Relaxed surfaces of MnFeN2 (I-42d)

Miller indices refer to the conventional cell with roughly a = 4.4 Å, c = 8.8 Å. A slab's termination, or an adsorbate's site, needn't be the most stable one. Unless it was free, the lattice is the bulk crystal's, which may come from another functional.

A (112) slab (10 Fe, 10 Mn and 20 N atoms, net moment 10 μB), relaxed in r2SCAN with the first 16 atoms held:
40
Lattice="5.3965 0 0 0 6.2639 0 0 0 25.1581" pbc="T T F"
Mn 1.761 0 10.367
Mn 4.459 1.566 10.367
Fe 1.761 3.132 10.367
Fe 4.459 4.698 10.367
N 4.473 1.613 12.241
N 1.774 6.217 12.241
N 1.72 3.179 12.318
N 4.418 4.651 12.318
Fe 5.34 0 12.917
Fe 2.642 1.566 12.917
Mn 5.34 3.132 12.917
Mn 2.642 4.698 12.917
N 5.353 3.085 14.792
N 2.655 4.745 14.792
N 5.299 0.047 14.868
N 2.6 1.519 14.868
N 2.791 1.691 7.354
N 5.302 3.236 7.371
N 2.603 4.593 7.371
N 0.092 6.139 7.354
Fe 0.901 1.592 7.786
Mn 3.55 3.146 7.849
Mn 0.852 4.684 7.849
Fe 3.6 6.238 7.786
N 3.589 3.085 9.676
N 0.89 4.745 9.676
N 3.538 0.047 9.784
N 0.84 1.519 9.784
Mn 3.523 0.004 15.498
Mn 0.825 1.562 15.498
Fe 3.535 3.097 15.476
Fe 0.837 4.732 15.476
N 3.606 0.03 17.469
N 0.908 1.536 17.469
N 3.371 3.167 17.462
N 0.673 4.663 17.462
Fe 4.458 1.682 17.696
Fe 1.76 6.147 17.696
Mn 1.604 3.154 18.004
Mn 4.303 4.676 18.004

A (111) slab (14 Fe, 14 Mn and 28 N atoms, net moment 14 μB), relaxed in r2SCAN with the first 24 atoms held:
56
Lattice="6.2639 0 0 -3.1319 9.3307 0 0 0 24.2814" pbc="T T F"
N 1.519 7.26 10.09
N -1.519 7.229 10.179
Mn 0 8.279 10.503
Fe 3.132 8.279 10.503
N 3.179 4.665 10.828
N -0.047 4.633 10.917
Mn -1.566 5.684 11.241
Fe 1.566 5.684 11.241
N 1.519 2.069 11.565
N 4.745 2.038 11.654
Mn 0 3.088 11.979
Fe 3.132 3.088 11.979
N 0.047 8.805 12.303
N 3.085 8.773 12.392
Fe 1.566 0.493 12.716
Mn 4.698 0.493 12.716
N -1.613 6.209 13.04
N 1.613 6.177 13.129
Fe 0 7.228 13.454
Mn 3.132 7.228 13.454
N 0.047 3.614 13.778
N 3.085 3.582 13.867
Mn 1.566 4.633 14.191
Fe 4.698 4.633 14.191
N 1.66 8.127 7.339
N -1.674 8.322 7.252
Mn 3.119 9.092 7.705
Fe 0.015 8.938 7.771
N 3.043 5.647 8.112
N 0.133 5.772 8.055
Fe -1.562 6.686 8.268
Mn 1.569 6.645 8.352
N 1.686 3.147 8.792
N 4.578 3.267 8.76
Fe 0.026 4.128 9.015
Mn 3.134 4.136 9.066
N 3.081 0.539 9.439
N 0.05 0.577 9.35
Fe 4.681 1.609 9.727
Mn 1.587 1.606 9.751
N 4.663 1.112 14.525
N 1.623 1.052 14.581
Mn 3.136 2.047 14.923
Fe 0.025 2.074 15.007
N 3.127 7.812 15.33
Fe 1.483 8.704 15.284
N -0.082 7.709 15.399
Mn -1.586 8.806 15.602
N 1.58 5.158 16.058
Fe 3.211 6.078 16.053
N -1.5 5.029 16.175
Mn 0.014 6.117 16.373
N 3.232 2.487 16.679
Fe 1.604 3.413 16.798
N -0.03 2.497 16.891
Mn 4.749 3.394 16.989

A (110) slab (8 Fe, 8 Mn and 16 N atoms, net moment 8 μB), relaxed in r2SCAN:
32
Lattice="5.3965 0 0 -1.7612 5.101 0 0 0 25.336" pbc="T T F"
N -0.828 4.349 7.135
N 2.771 1.979 7.281
Mn 4.444 2.629 7.326
Fe 2.538 0.133 7.491
N 0.061 1.944 8.698
Mn 1.832 2.523 8.731
Fe -1.709 5.086 8.685
N 1.87 4.365 8.798
N 2.692 1.876 10.252
Fe -0.874 2.55 10.328
Mn 0.929 5.082 10.309
N -0.862 4.497 10.372
N 1.849 4.506 11.847
N -0.005 1.858 11.917
Fe 1.819 2.554 11.87
Mn 3.632 5.083 11.901
Mn 4.512 2.533 13.435
N -0.885 4.408 13.419
Fe 2.7 0.004 13.466
N 2.73 1.955 13.489
Fe 0.007 -0.001 15.008
N 0.019 1.946 14.964
Mn 1.809 2.531 15.027
N 1.812 4.427 15.084
N 2.75 1.815 16.538
N -0.819 4.494 16.638
Mn 0.951 5.073 16.605
Fe -0.828 2.535 16.651
Fe 1.657 2.684 17.845
Mn 5.324 0.078 18.01
N 1.89 4.529 18.055
N 0.053 1.799 18.201

A (102) slab (14 Fe, 14 Mn and 28 N atoms, net moment 14 μB), relaxed in r2SCAN:
56
Lattice="4.4292 0 0 0 12.479 0 0 0 23.7329" pbc="T T F"
N 1.213 6.216 7.147
N 1.212 3.255 7.163
Mn 2.148 4.701 7.322
Mn 2.13 7.774 7.342
N 1.091 9.275 7.274
N 1.045 12.441 7.284
Fe 1.958 1.583 7.47
Fe 2.016 10.855 7.514
Mn 0.069 0.005 8.72
N 3.388 1.466 8.74
Fe 0.059 3.091 8.727
Fe 0.029 6.23 8.677
N 3.38 7.86 8.731
Mn 0.029 9.384 8.739
N 3.287 4.652 8.769
N 3.451 10.962 8.754
N 1.091 0.057 10.254
Mn 2.23 1.557 10.276
N 1.182 3.123 10.335
Mn 2.226 4.666 10.338
N 1.114 6.168 10.318
Fe 2.232 7.764 10.323
N 1.064 9.327 10.277
Fe 2.197 10.912 10.289
N 3.232 1.535 11.866
Fe 4.41 3.093 11.86
N 3.322 4.702 11.855
Mn 0.025 6.21 11.87
N 3.408 7.775 11.866
Mn 0.025 9.34 11.862
N 3.322 10.848 11.878
Fe 4.41 12.457 11.873
Fe 2.197 4.638 13.444
Fe 2.232 7.786 13.41
N 1.114 9.382 13.415
Mn 2.226 10.884 13.395
N 1.182 12.427 13.398
Mn 2.23 1.514 13.457
N 1.091 3.014 13.479
N 1.064 6.223 13.456
N 3.388 1.605 14.993
Mn 0.069 3.066 15.013
N 3.451 4.588 14.979
Mn 0.029 6.166 14.993
N 3.38 7.69 15.002
N 3.287 10.898 14.964
Fe 0.059 12.459 15.006
Fe 0.029 9.32 15.055
Fe 2.016 4.695 16.219
Fe 1.958 1.487 16.263
N 1.045 3.109 16.449
Mn 2.13 7.776 16.391
Mn 2.148 10.849 16.411
N 1.091 6.275 16.459
N 1.213 9.334 16.586
N 1.212 12.295 16.57
